Relaxed structures from a DFT study of N on O's site in free-standing monolayer SnO

They can include metastable forms and reference structures, such as a clean host or a free molecule. Learned potentials proposed many of the starting structures, and made any amorphous part.

A slab (NO49Sn50, charge +2, net moment 1 μB), relaxed in r2SCAN+rVV10:
100
Lattice="18.7767 0 0 0 18.7767 0 0 0 18" pbc="T T F"
Sn 1.784 5.846 7.748
Sn 16.871 16.717 7.748
Sn 16.947 1.698 7.817
Sn 1.963 1.838 7.811
Sn 13.228 1.798 7.831
Sn 9.32 1.989 7.838
Sn 9.472 5.503 7.833
Sn 13.28 5.519 7.813
Sn 5.552 5.701 7.821
Sn 16.848 5.73 7.756
Sn 9.586 9.147 7.75
Sn 5.635 9.239 7.771
Sn 13.169 9.383 7.817
Sn 1.74 9.514 7.844
Sn 1.935 13.064 7.841
Sn 5.743 13.06 7.772
Sn 9.433 13.204 7.758
Sn 12.996 13.255 7.82
Sn 2.101 16.674 7.757
Sn 5.689 16.927 7.821
Sn 12.996 16.964 7.815
Sn 9.264 17.085 7.839
Sn 5.482 2.011 7.851
Sn 16.793 9.566 7.863
Sn 16.815 13.216 7.851
O 16.939 3.695 8.765
O 1.825 3.872 8.775
O 9.477 11.131 8.77
O 0.166 16.732 8.819
O 14.95 16.844 8.85
O 2.033 18.606 8.833
O 5.543 0.1 8.94
O 11.294 1.906 8.894
O 7.491 5.613 8.909
O 3.6 5.829 8.94
O 13.241 7.438 8.921
O 16.838 7.623 8.922
O 7.678 9.213 8.876
O 3.732 9.398 8.867
O 5.806 11.077 8.949
O 13.031 11.341 8.932
O 3.942 12.987 8.947
O 0.003 13.175 8.932
O 5.792 14.921 8.879
O 9.281 15.108 8.866
O 15.193 1.697 9.034
N 0.081 1.754 8.953
O 7.342 2.058 8.965
O 13.339 3.616 9.03
O 11.43 5.473 8.965
O 18.682 5.685 9.003
O 9.532 7.327 9.021
O 1.696 7.673 9.015
O 11.345 9.275 9.047
O 7.632 13.005 9.023
O 14.849 13.289 8.963
O 12.93 15.139 9.025
O 11.085 17.061 9.024
O 16.994 18.516 8.959
O 9.245 0.204 9.065
O 5.436 3.909 9.051
O 15.124 5.592 9.071
O 5.632 7.524 9.1
O 14.945 9.495 9.092
O 18.631 9.576 9.065
O 16.759 11.449 9.104
O 11.128 13.198 9.079
O 2.058 14.867 9.056
O 16.88 15.028 9.124
O 3.912 16.77 9.064
O 7.442 17.018 9.137
O 13.133 18.77 9.1
O 3.63 1.947 9.159
O 9.391 3.756 9.165
O 1.88 11.299 9.153
Sn 18.769 3.719 9.837
Sn 7.68 11.089 9.85
Sn 0.135 18.598 9.877
Sn 11.247 11.237 10.144
Sn 11.192 0.113 10.206
Sn 7.391 0.174 10.211
Sn 11.372 3.678 10.197
Sn 15.163 3.666 10.166
Sn 7.423 3.832 10.206
Sn 3.598 3.917 10.173
Sn 7.589 7.399 10.164
Sn 11.408 7.367 10.177
Sn 15.027 7.529 10.188
Sn 3.658 7.607 10.172
Sn 18.644 7.636 10.192
Sn 3.82 11.189 10.168
Sn 14.873 11.402 10.207
Sn 3.933 14.884 10.178
Sn 0.072 14.979 10.165
Sn 7.537 15.053 10.167
Sn 11.105 15.135 10.189
Sn 14.892 15.089 10.178
Sn 15.049 18.627 10.176
Sn 3.776 18.722 10.192
Sn 18.693 11.394 10.252

A slab (NO49Sn50, charge +1), relaxed in r2SCAN+rVV10:
100
Lattice="18.7767 0 0 0 18.7767 0 0 0 18" pbc="T T F"
Sn 5.669 1.921 7.836
Sn 9.537 2.03 7.814
Sn 5.534 5.542 7.829
Sn 1.81 5.589 7.803
Sn 9.433 5.663 7.835
Sn 16.89 5.746 7.798
Sn 13.282 5.784 7.843
Sn 5.531 9.283 7.825
Sn 9.28 9.265 7.818
Sn 1.905 9.448 7.838
Sn 13.164 9.435 7.816
Sn 17.05 9.556 7.829
Sn 9.273 13.021 7.824
Sn 12.998 13.02 7.815
Sn 5.703 13.165 7.819
Sn 16.934 13.181 7.818
Sn 2.019 13.276 7.818
Sn 16.695 16.725 7.762
Sn 12.982 16.775 7.836
Sn 2.011 16.899 7.76
Sn 9.431 16.942 7.846
Sn 5.829 17.022 7.823
Sn 13.242 1.916 7.889
Sn 1.795 1.737 7.998
Sn 16.711 1.742 7.988
O 18.716 16.844 8.723
O 9.521 0.161 8.945
O 7.62 2.024 8.896
O 16.783 3.734 8.877
O 7.458 5.569 8.911
O 1.81 7.467 8.916
O 17.036 7.652 8.926
O 11.211 9.33 8.902
O 15.152 9.535 8.916
O 5.588 11.212 8.912
O 1.994 11.406 8.941
O 14.963 13.093 8.87
O 0.129 13.307 8.942
O 9.336 14.974 8.9
O 5.8 15.128 8.925
O 3.939 17.003 8.917
O 13.102 18.725 8.932
N 18.622 1.704 9.004
O 3.675 1.804 9.009
O 11.427 2.017 9.047
O 1.762 3.643 8.992
O 13.319 3.878 8.967
O 3.614 5.515 9.013
O 18.706 5.565 9.022
O 11.407 5.741 8.955
O 5.487 7.37 9.013
O 7.366 9.225 9
O 9.233 11.094 8.995
O 11.09 12.974 9.013
O 3.887 13.271 9.04
O 12.948 14.847 9
O 2.015 15.174 9.047
O 14.815 16.7 8.996
O 16.686 18.543 9.001
O 5.764 0.138 9.076
O 5.559 3.702 9.1
O 9.517 3.871 9.091
O 15.147 5.803 9.093
O 9.347 7.441 9.098
O 13.263 7.656 9.072
O 3.693 9.348 9.091
O 0.129 9.524 9.114
O 13.084 11.214 9.094
O 17.035 11.416 9.073
O 7.475 13.078 9.111
O 16.837 14.981 9.084
O 11.201 16.867 9.14
O 7.654 17.04 9.103
O 1.868 18.635 9.113
O 14.992 1.804 9.263
Sn 18.645 3.664 10.01
Sn 18.655 18.563 10.001
Sn 0.038 15.112 10.11
Sn 11.298 0.057 10.191
Sn 7.663 0.164 10.184
Sn 3.687 3.699 10.214
Sn 7.552 3.791 10.177
Sn 11.408 3.89 10.19
Sn 15.05 3.871 10.24
Sn 3.654 7.433 10.189
Sn 7.413 7.4 10.185
Sn 0.033 7.567 10.179
Sn 11.301 7.555 10.185
Sn 15.149 7.698 10.184
Sn 7.411 11.143 10.185
Sn 11.144 11.14 10.182
Sn 3.802 11.311 10.174
Sn 15.043 11.317 10.165
Sn 0.137 11.431 10.198
Sn 11.132 14.893 10.193
Sn 14.879 14.874 10.169
Sn 7.568 15.04 10.19
Sn 3.926 15.141 10.161
Sn 14.858 18.575 10.237
Sn 3.868 18.75 10.211

A slab (NO49Sn50, charge +1, net moment 2 μB), relaxed in r2SCAN+rVV10:
100
Lattice="18.7767 0 0 0 18.7767 0 0 0 18" pbc="T T F"
Sn 2.033 1.811 7.804
Sn 5.788 1.752 7.849
Sn 9.414 1.858 7.848
Sn 13.008 1.992 7.849
Sn 16.708 1.98 7.8
Sn 2.103 5.56 7.788
Sn 5.699 5.641 7.845
Sn 16.86 5.629 7.781
Sn 13.004 5.759 7.842
Sn 13.195 9.346 7.843
Sn 17.041 9.271 7.846
Sn 1.888 9.378 7.846
Sn 5.52 9.518 7.84
Sn 9.298 9.501 7.844
Sn 13.269 13 7.84
Sn 9.444 13.067 7.844
Sn 16.938 13.113 7.846
Sn 1.753 13.249 7.847
Sn 5.55 13.225 7.844
Sn 5.742 16.813 7.844
Sn 13.126 16.848 7.847
Sn 1.883 16.944 7.785
Sn 16.689 16.951 7.79
Sn 9.277 5.766 7.861
Sn 9.517 16.756 7.86
N 18.752 1.9 8.72
O 0.139 5.469 8.814
O 18.62 17.085 8.849
O 13.072 0.058 8.927
O 5.753 3.659 8.947
O 9.328 3.824 8.938
O 14.958 5.687 8.896
O 1.986 7.388 8.937
O 5.579 7.598 8.934
O 11.246 9.433 8.915
O 17.037 11.167 8.946
O 1.786 11.328 8.928
O 7.486 13.15 8.918
O 16.837 15.102 8.92
O 3.776 16.899 8.899
O 16.691 0.11 8.976
O 3.899 1.742 9.011
O 14.865 2.035 9.042
O 2.061 3.662 9.016
O 12.983 3.915 9.027
O 11.113 5.798 9.04
O 17.036 7.352 9.045
O 9.243 7.683 9.043
O 15.178 9.258 8.97
O 7.361 9.555 9
O 5.467 11.415 9.046
O 11.397 12.991 8.969
O 3.586 13.293 9.004
O 13.239 14.892 8.956
O 1.727 15.199 9.017
O 7.652 16.753 9.009
O 9.496 18.672 8.957
O 7.623 1.777 9.095
O 11.201 1.941 9.115
O 16.835 3.837 9.072
O 3.901 5.554 9.08
O 7.456 5.71 9.133
O 13.112 7.564 9.126
O 0.109 9.262 9.128
O 3.669 9.452 9.101
O 13.294 11.134 9.079
O 9.365 11.29 9.14
O 15.151 13.04 9.079
O 18.715 13.231 9.148
O 9.519 14.867 9.073
O 5.623 15.022 9.127
O 11.366 16.784 9.116
O 14.919 16.933 9.104
O 5.781 18.637 9.06
O 1.899 18.75 9.075
Sn 18.678 0.119 9.848
Sn 0.059 3.677 9.848
Sn 14.857 0.083 10.195
Sn 3.938 3.658 10.196
Sn 7.548 3.741 10.205
Sn 11.14 3.872 10.209
Sn 14.875 3.887 10.191
Sn 0.129 7.357 10.164
Sn 3.793 7.511 10.195
Sn 15.06 7.469 10.192
Sn 11.169 7.639 10.212
Sn 7.402 7.655 10.208
Sn 15.162 11.141 10.198
Sn 0.025 11.246 10.219
Sn 11.322 11.207 10.207
Sn 3.629 11.378 10.2
Sn 7.421 11.36 10.208
Sn 7.578 14.932 10.212
Sn 11.387 14.864 10.208
Sn 15.03 14.976 10.197
Sn 3.687 15.102 10.195
Sn 18.663 15.155 10.169
Sn 7.655 18.65 10.209
Sn 3.872 18.685 10.193
Sn 11.279 18.753 10.205

A slab (NO49Sn50, net moment 1 μB), relaxed in r2SCAN+rVV10:
100
Lattice="18.7767 0 0 0 18.7767 0 0 0 18" pbc="T T F"
Sn 9.391 1.891 7.816
Sn 13.185 2.022 7.849
Sn 2.036 5.626 7.799
Sn 5.6 5.6 7.84
Sn 9.248 5.629 7.841
Sn 13.089 5.7 7.83
Sn 16.964 5.681 7.794
Sn 13.107 9.282 7.815
Sn 16.989 9.326 7.818
Sn 9.289 9.387 7.817
Sn 1.93 9.46 7.823
Sn 5.613 9.507 7.822
Sn 13.143 13.014 7.814
Sn 9.476 13.124 7.814
Sn 16.84 13.082 7.815
Sn 1.798 13.223 7.817
Sn 5.677 13.248 7.817
Sn 5.707 16.843 7.831
Sn 1.82 16.851 7.791
Sn 9.526 16.91 7.834
Sn 13.151 16.927 7.828
Sn 16.722 16.895 7.786
Sn 5.592 1.741 7.854
Sn 1.89 1.776 7.934
Sn 16.873 1.963 7.921
O 16.734 0.008 8.942
O 13.177 0.123 8.942
O 0.161 5.618 8.905
O 15.031 5.733 8.894
O 2.008 7.539 8.931
O 5.599 7.58 8.898
O 11.168 9.311 8.941
O 15.067 9.273 8.904
O 3.724 13.272 8.907
O 13.147 14.942 8.885
O 16.753 14.995 8.934
O 3.764 16.807 8.886
O 18.609 16.906 8.881
O 9.486 0.03 8.998
O 7.496 1.79 8.975
N 18.769 1.866 9.006
O 11.286 1.987 8.976
O 5.582 3.63 8.959
O 2.025 3.725 8.95
O 9.295 3.747 9.014
O 11.136 5.669 8.962
O 9.218 7.511 8.995
O 17.029 7.476 9.044
O 0.1 9.382 9.028
O 3.776 9.526 9.036
O 7.431 9.475 9.046
O 13.136 11.096 9.01
O 16.92 11.182 8.989
O 9.381 11.252 8.996
O 1.86 11.373 8.989
O 5.634 11.428 9.009
O 11.326 13.036 9.044
O 14.983 13.008 9.019
O 7.608 13.206 8.954
O 18.68 13.172 9.011
O 9.551 15.012 8.971
O 7.655 16.876 8.973
O 3.74 1.707 9.108
O 15.029 2.037 9.109
O 13.124 3.899 9.063
O 16.916 3.905 9.051
O 3.836 5.627 9.118
O 7.38 5.594 9.087
O 13.079 7.497 9.106
O 5.718 15.043 9.099
O 1.76 15.069 9.052
O 11.379 16.938 9.09
O 14.912 16.894 9.099
O 1.856 18.612 9.064
O 5.668 18.644 9.068
Sn 0.085 3.767 10.083
Sn 18.635 15.064 10.143
Sn 18.676 18.745 10.072
Sn 11.334 0.088 10.173
Sn 14.965 0.054 10.202
Sn 3.794 3.689 10.214
Sn 7.438 3.676 10.181
Sn 11.206 3.821 10.176
Sn 15.027 3.923 10.207
Sn 0.139 7.476 10.151
Sn 7.396 7.547 10.182
Sn 11.146 7.502 10.176
Sn 15.06 7.498 10.162
Sn 3.804 7.575 10.171
Sn 15.028 11.132 10.153
Sn 11.252 11.164 10.175
Sn 0.001 11.279 10.179
Sn 3.747 11.41 10.159
Sn 7.516 11.35 10.179
Sn 3.733 15.046 10.162
Sn 7.641 15.029 10.175
Sn 11.362 14.976 10.172
Sn 14.948 14.954 10.159
Sn 3.759 18.605 10.209
Sn 7.584 18.729 10.175

A slab (NO49Sn50, charge +1), relaxed in HSE06:
100
Lattice="18.8887 0 0 0 18.8887 0 0 0 18" pbc="T T F"
Sn 13.116 1.727 7.511
Sn 9.542 1.79 7.475
Sn 5.779 1.918 7.535
Sn 9.617 5.835 7.487
Sn 13.146 16.738 7.527
Sn 5.778 5.741 7.552
Sn 13.238 5.744 7.565
Sn 1.751 9.205 7.633
Sn 5.575 9.32 7.603
Sn 9.503 9.585 7.606
Sn 1.891 13.226 7.646
Sn 9.254 16.808 7.591
Sn 16.886 1.755 7.687
Sn 16.803 5.572 7.688
Sn 17.021 9.442 7.67
Sn 13.333 9.661 7.655
Sn 5.52 13.069 7.655
Sn 9.254 13.143 7.677
Sn 13.282 13.271 7.662
Sn 17.23 13.339 7.684
Sn 17.101 17.067 7.717
Sn 5.541 17.033 7.807
Sn 1.747 5.414 7.906
Sn 2.093 17.276 8.028
O 3.724 2.546 8.213
O 9.601 3.842 8.481
Sn 1.886 2.038 8.637
O 13.121 3.713 8.551
O 5.961 3.812 8.648
O 7.737 5.801 8.633
O 1.811 11.197 8.603
O 11.181 16.69 8.619
O 15.108 16.867 8.622
O 13.047 18.596 8.606
O 9.437 18.701 8.636
O 7.79 1.879 8.71
O 9.6 7.728 8.728
O 13.289 7.728 8.686
O 7.531 9.424 8.653
O 11.232 13.238 8.67
O 5.519 15.032 8.727
O 11.3 1.745 8.781
O 14.847 1.665 8.801
O 16.68 3.599 8.815
O 3.874 5.585 8.784
O 11.43 5.789 8.776
O 16.877 7.504 8.784
O 3.585 9.194 8.779
O 11.447 9.672 8.774
O 5.456 11.116 8.806
O 17.195 11.403 8.757
O 15.356 13.367 8.752
O 2.024 15.28 8.82
N 18.814 1.842 8.895
O 18.6 5.458 8.922
O 14.959 5.639 8.909
O 1.737 7.243 8.941
O 5.678 7.518 8.86
O 18.858 9.281 8.908
O 15.2 9.608 8.879
O 9.358 11.346 8.937
O 13.353 11.556 8.938
O 3.665 13.105 8.884
O 7.299 13.054 8.889
O 9.139 14.989 8.86
O 17.284 15.288 8.893
O 7.337 17.043 8.914
O 5.591 0.353 9.009
O 0.19 13.306 8.979
O 13.229 15.01 8.961
O 0.242 17.309 9.049
O 16.861 18.813 9.034
O 3.944 17.076 9.332
O 2.345 0.334 9.545
O 1.816 3.865 9.537
Sn 7.824 3.834 9.773
Sn 11.34 3.771 9.804
Sn 11.252 18.671 9.829
Sn 14.831 3.638 9.928
Sn 4.145 3.86 9.939
Sn 7.664 7.597 9.884
Sn 11.433 7.699 9.908
Sn 3.609 11.13 9.932
Sn 11.225 15.01 9.947
Sn 14.852 18.705 9.923
Sn 7.655 0.082 9.951
Sn 3.75 7.428 10.002
Sn 15.053 7.609 9.982
Sn 7.416 11.187 9.992
Sn 0.086 11.282 9.976
Sn 11.342 11.451 9.995
Sn 15.281 11.486 9.995
Sn 7.346 15.007 10.017
Sn 15.196 15.149 9.972
Sn 18.723 7.421 10.055
Sn 3.787 14.962 10.094
Sn 0.178 15.21 10.092
Sn 18.464 3.726 10.193
Sn 18.627 0.075 10.275
Sn 4.164 18.798 10.525

A slab (NO49Sn50, charge +1, net moment 2 μB), relaxed in HSE06:
100
Lattice="18.8887 0 0 0 18.8887 0 0 0 18" pbc="T T F"
Sn 2.037 1.79 7.773
Sn 16.802 2.024 7.771
Sn 2.138 5.619 7.792
Sn 16.984 5.701 7.791
Sn 1.861 17.01 7.794
Sn 16.756 17.026 7.793
Sn 5.804 1.725 7.868
Sn 9.467 1.874 7.878
Sn 13.095 2.048 7.871
Sn 5.707 5.659 7.867
Sn 9.286 5.778 7.885
Sn 13.069 5.799 7.867
Sn 17.146 9.328 7.873
Sn 13.243 9.366 7.868
Sn 1.927 9.476 7.87
Sn 9.322 9.544 7.867
Sn 5.556 9.601 7.866
Sn 13.331 13.051 7.864
Sn 9.52 13.158 7.865
Sn 17.004 13.156 7.872
Sn 1.752 13.338 7.874
Sn 5.605 13.344 7.866
Sn 5.783 16.914 7.865
Sn 9.61 16.884 7.883
Sn 13.215 16.968 7.866
N 18.856 1.911 8.696
O 0.2 5.522 8.847
O 13.174 0.104 8.925
O 16.77 0.139 8.924
O 15.071 5.747 8.874
O 2.036 7.471 8.925
O 5.596 7.646 8.92
O 11.272 9.453 8.928
O 7.562 13.268 8.931
O 13.319 14.977 8.937
O 16.889 15.156 8.913
O 3.769 16.981 8.873
O 18.659 17.168 8.881
O 3.896 1.697 9.003
O 14.969 2.105 9.038
O 5.751 3.637 8.951
O 2.079 3.653 8.963
O 9.348 3.834 8.972
O 11.136 5.828 9.033
O 9.241 7.708 9.048
O 15.255 9.28 8.965
O 7.381 9.626 9.04
O 17.118 11.206 8.99
O 1.813 11.431 8.967
O 11.473 13.054 9.006
O 3.615 13.417 8.997
O 7.733 16.868 9.002
O 9.583 18.803 8.989
O 7.65 1.759 9.096
O 11.28 1.989 9.12
O 16.978 3.897 9.05
O 13.066 3.984 9.071
O 3.914 5.578 9.108
O 17.176 7.41 9.071
O 0.139 9.342 9.128
O 3.717 9.554 9.128
O 13.344 11.15 9.088
O 9.413 11.357 9.132
O 5.517 11.537 9.053
O 15.204 13.074 9.102
O 18.792 13.294 9.148
O 9.622 14.98 9.071
O 1.691 15.285 9.05
O 11.473 16.915 9.142
O 15.003 17.042 9.127
O 5.802 18.711 9.1
O 1.856 18.828 9.05
O 7.45 5.716 9.156
O 13.164 7.586 9.163
O 5.677 15.142 9.16
Sn 18.754 0.122 9.784
Sn 0.084 3.696 9.784
Sn 11.376 0.006 10.21
Sn 14.963 0.114 10.174
Sn 3.931 3.647 10.177
Sn 7.554 3.738 10.21
Sn 11.193 3.909 10.217
Sn 14.992 3.945 10.181
Sn 0.167 7.432 10.165
Sn 15.148 7.508 10.191
Sn 3.823 7.573 10.191
Sn 7.411 7.689 10.21
Sn 11.194 7.662 10.213
Sn 11.368 11.249 10.209
Sn 15.22 11.171 10.205
Sn 0.023 11.317 10.229
Sn 3.674 11.489 10.205
Sn 7.473 11.455 10.209
Sn 7.656 15.049 10.211
Sn 11.477 14.965 10.208
Sn 15.097 15.051 10.19
Sn 3.706 15.207 10.193
Sn 18.728 15.221 10.172
Sn 3.86 18.767 10.179
Sn 7.707 18.755 10.216

A slab (NO49Sn50, charge +1), relaxed in HSE06:
100
Lattice="18.8887 0 0 0 18.8887 0 0 0 18" pbc="T T F"
Sn 1.904 1.785 7.749
Sn 5.557 1.729 7.836
Sn 16.989 2.015 7.751
Sn 13.322 2.052 7.838
Sn 5.618 5.616 7.844
Sn 13.144 5.696 7.835
Sn 2.078 5.853 7.774
Sn 17.064 5.895 7.77
Sn 13.084 9.3 7.85
Sn 9.339 9.391 7.836
Sn 9.555 13.296 7.834
Sn 5.792 13.37 7.849
Sn 1.809 16.774 7.767
Sn 16.818 16.832 7.772
Sn 5.722 16.962 7.832
Sn 13.278 17.069 7.842
Sn 9.435 1.884 7.858
Sn 9.279 5.538 7.863
Sn 17.015 9.446 7.89
Sn 2.015 9.619 7.888
Sn 5.746 9.568 7.856
Sn 16.865 13.049 7.888
Sn 13.149 13.117 7.855
Sn 1.852 13.211 7.891
Sn 9.599 17.132 7.862
O 16.92 0.002 8.731
O 1.978 3.8 8.734
O 15.164 5.804 8.841
O 3.702 16.854 8.844
O 7.445 1.771 8.934
N 0.004 1.901 8.916
O 11.424 1.996 8.928
O 17.138 4.026 8.881
O 5.681 7.587 8.898
O 15.036 9.31 8.941
O 9.449 11.346 8.909
O 3.83 13.35 8.936
O 13.22 15.101 8.897
O 7.677 17.078 8.944
O 1.75 18.657 8.862
O 13.396 0.183 8.963
O 3.613 1.692 9.044
O 15.275 2.101 9.039
O 5.495 3.607 8.953
O 11.19 5.581 8.954
O 0.235 5.782 8.955
O 9.248 7.424 8.967
O 2.063 7.726 8.985
O 11.157 9.294 9.023
O 0.098 9.532 9.003
O 13.082 11.147 8.993
O 5.806 11.535 9.004
O 18.771 13.124 9.013
O 7.73 13.388 9.01
O 16.828 14.953 8.973
O 9.64 15.257 8.977
O 18.654 16.901 8.965
O 9.542 0.103 9.123
O 9.327 3.664 9.116
O 13.29 3.908 9.092
O 7.383 5.509 9.085
O 3.811 5.7 9.102
O 13.091 7.462 9.12
O 17.13 7.609 9.111
O 7.541 9.492 9.125
O 3.936 9.627 9.073
O 14.955 13.052 9.081
O 11.358 13.199 9.122
O 1.735 15.05 9.102
O 5.775 15.198 9.125
O 15.09 16.988 9.101
O 11.507 17.171 9.073
O 5.576 18.752 9.083
O 16.905 11.216 9.151
O 1.965 11.441 9.158
Sn 0.129 3.838 9.782
Sn 18.766 18.849 9.779
Sn 15.183 0.083 10.129
Sn 3.712 3.711 10.129
Sn 15.202 3.972 10.138
Sn 3.672 18.698 10.133
Sn 11.468 0.149 10.19
Sn 7.41 3.63 10.19
Sn 11.301 3.785 10.191
Sn 11.157 7.448 10.186
Sn 7.465 7.518 10.187
Sn 15.077 7.537 10.174
Sn 0.156 7.663 10.184
Sn 3.893 7.663 10.186
Sn 11.246 11.242 10.18
Sn 14.964 11.173 10.21
Sn 7.648 11.446 10.18
Sn 3.914 11.497 10.211
Sn 15.003 15.021 10.184
Sn 18.722 15.006 10.184
Sn 3.789 15.123 10.173
Sn 7.719 15.223 10.184
Sn 11.431 15.167 10.186
Sn 7.566 18.872 10.189
Sn 18.879 11.327 10.252

A slab (NO49Sn50, net moment 1 μB), relaxed in HSE06:
100
Lattice="18.8887 0 0 0 18.8887 0 0 0 18" pbc="T T F"
Sn 9.447 1.902 7.83
Sn 5.631 5.633 7.849
Sn 2.051 5.658 7.806
Sn 13.166 5.734 7.842
Sn 17.073 5.714 7.803
Sn 13.183 9.335 7.83
Sn 9.341 9.446 7.833
Sn 17.092 9.381 7.831
Sn 1.947 9.521 7.834
Sn 5.646 9.568 7.836
Sn 13.223 13.09 7.832
Sn 9.534 13.203 7.831
Sn 16.937 13.158 7.832
Sn 1.808 13.304 7.833
Sn 5.711 13.332 7.833
Sn 5.74 16.946 7.845
Sn 1.824 16.952 7.807
Sn 9.589 17.01 7.85
Sn 13.233 17.029 7.845
Sn 16.821 16.999 7.803
Sn 5.63 1.745 7.862
Sn 1.901 1.784 7.94
Sn 13.259 2.041 7.861
Sn 16.975 1.98 7.924
Sn 9.298 5.664 7.853
O 16.832 0.02 8.943
O 13.259 0.134 8.945
O 2.039 3.738 8.945
O 0.175 5.648 8.907
O 15.125 5.768 8.89
O 2.027 7.586 8.925
O 5.63 7.627 8.899
O 15.16 9.321 8.908
O 11.23 9.364 8.946
O 3.743 13.36 8.914
O 13.23 15.03 8.893
O 16.847 15.082 8.937
O 3.781 16.91 8.888
O 18.707 17.01 8.895
O 9.549 0.03 9.002
O 7.542 1.796 8.977
N 18.882 1.878 8.999
O 11.352 2.005 8.981
O 5.613 3.643 8.955
O 9.344 3.771 9.015
O 17.027 3.931 9.048
O 11.195 5.705 8.962
O 17.141 7.517 9.041
O 9.263 7.556 8.998
O 0.107 9.439 9.027
O 7.47 9.537 9.05
O 3.801 9.591 9.04
O 13.214 11.154 9.015
O 17.021 11.242 8.992
O 9.436 11.321 9.002
O 1.873 11.447 8.992
O 5.667 11.507 9.012
O 11.398 13.111 9.049
O 15.072 13.078 9.028
O 18.787 13.25 9.016
O 7.656 13.291 8.96
O 9.617 15.103 8.979
O 7.708 16.976 8.974
O 3.759 1.705 9.094
O 15.121 2.063 9.1
O 13.199 3.93 9.067
O 7.416 5.625 9.085
O 3.86 5.656 9.116
O 13.155 7.538 9.107
O 5.752 15.139 9.103
O 1.762 15.163 9.057
O 11.455 17.042 9.094
O 15.002 17.001 9.108
O 1.856 18.724 9.064
O 5.704 18.751 9.072
Sn 0.09 3.788 10.071
Sn 0.146 7.522 10.138
Sn 15.117 11.192 10.148
Sn 18.741 15.151 10.139
Sn 18.782 18.863 10.063
Sn 11.404 0.093 10.167
Sn 15.055 0.065 10.192
Sn 3.817 3.704 10.197
Sn 7.479 3.696 10.169
Sn 11.268 3.848 10.168
Sn 15.12 3.948 10.193
Sn 11.209 7.546 10.168
Sn 15.151 7.538 10.151
Sn 3.827 7.618 10.159
Sn 7.436 7.592 10.172
Sn 11.318 11.229 10.17
Sn 0.002 11.345 10.17
Sn 7.56 11.422 10.172
Sn 3.77 11.483 10.152
Sn 15.039 15.045 10.156
Sn 3.755 15.141 10.155
Sn 7.688 15.122 10.169
Sn 11.433 15.065 10.169
Sn 3.778 18.718 10.197
Sn 7.633 18.839 10.168

A slab (NO49Sn50, charge -1), relaxed in r2SCAN+rVV10:
100
Lattice="18.7767 0 0 0 18.7767 0 0 0 18" pbc="T T F"
Sn 1.769 1.826 7.842
Sn 17.002 1.885 7.845
Sn 5.556 5.583 7.838
Sn 13.187 5.621 7.847
Sn 1.913 5.736 7.806
Sn 16.946 5.761 7.81
Sn 9.354 9.286 7.834
Sn 13.017 9.326 7.837
Sn 5.741 9.41 7.825
Sn 16.873 9.442 7.836
Sn 1.952 9.492 7.83
Sn 1.916 13.129 7.832
Sn 13.003 13.11 7.836
Sn 16.806 13.079 7.837
Sn 5.79 13.196 7.831
Sn 9.42 13.205 7.838
Sn 1.857 16.761 7.804
Sn 16.828 16.781 7.809
Sn 5.642 16.921 7.841
Sn 13.165 16.953 7.849
Sn 5.443 1.834 7.855
Sn 9.389 1.904 7.857
Sn 13.332 1.937 7.861
Sn 9.34 5.491 7.856
Sn 9.438 17.06 7.864
O 7.405 1.868 8.922
O 11.371 1.939 8.926
O 1.886 3.859 8.888
O 16.948 3.922 8.929
O 0.057 5.818 8.927
O 5.669 7.512 8.948
O 14.914 9.398 8.938
O 0.034 9.494 8.935
O 9.386 11.236 8.885
O 18.743 13.092 8.916
O 3.894 13.154 8.923
O 13.046 15.014 8.947
O 18.717 16.698 8.883
O 16.864 18.631 8.914
O 13.27 0.079 9.016
O 5.469 3.692 9.015
O 7.416 5.501 9.004
O 11.265 5.526 8.968
O 15.057 5.751 8.996
O 9.327 7.343 8.995
O 13.07 7.479 9.039
O 1.966 7.667 9.006
O 3.887 9.493 8.97
O 12.965 11.198 8.992
O 5.81 11.317 8.981
O 14.856 13.058 8.972
O 16.777 14.885 9.043
O 5.763 15.051 9.018
O 9.446 15.17 8.961
O 3.777 16.78 8.973
O 7.545 17.025 9.002
O 11.324 17.046 9.048
O 1.846 18.57 8.951
O 9.422 0.13 9.114
O 3.588 1.81 9.116
N 18.774 1.849 9.092
O 15.187 1.925 9.123
O 9.354 3.678 9.129
O 13.28 3.789 9.063
O 3.751 5.711 9.069
O 16.904 7.644 9.056
O 7.569 9.331 9.089
O 11.143 9.273 9.066
O 1.96 11.327 9.082
O 16.816 11.258 9.087
O 7.652 13.219 9.087
O 11.181 13.16 9.117
O 1.904 14.912 9.078
O 14.962 16.815 9.065
O 5.53 18.762 9.052
Sn 0.03 3.753 10.138
Sn 18.744 18.73 10.14
Sn 7.456 0.075 10.189
Sn 11.367 0.125 10.193
Sn 7.39 3.669 10.184
Sn 11.335 3.721 10.188
Sn 3.623 3.757 10.189
Sn 15.171 3.842 10.194
Sn 7.481 7.411 10.18
Sn 11.204 7.392 10.188
Sn 0.052 7.602 10.153
Sn 3.811 7.591 10.17
Sn 15.002 7.563 10.179
Sn 11.161 11.213 10.188
Sn 14.889 11.225 10.166
Sn 0.001 11.294 10.173
Sn 3.888 11.327 10.157
Sn 7.61 11.275 10.184
Sn 14.916 14.948 10.179
Sn 3.821 14.98 10.169
Sn 18.727 14.952 10.152
Sn 7.599 15.127 10.188
Sn 11.259 15.105 10.189
Sn 3.637 18.676 10.189
Sn 15.12 18.761 10.196
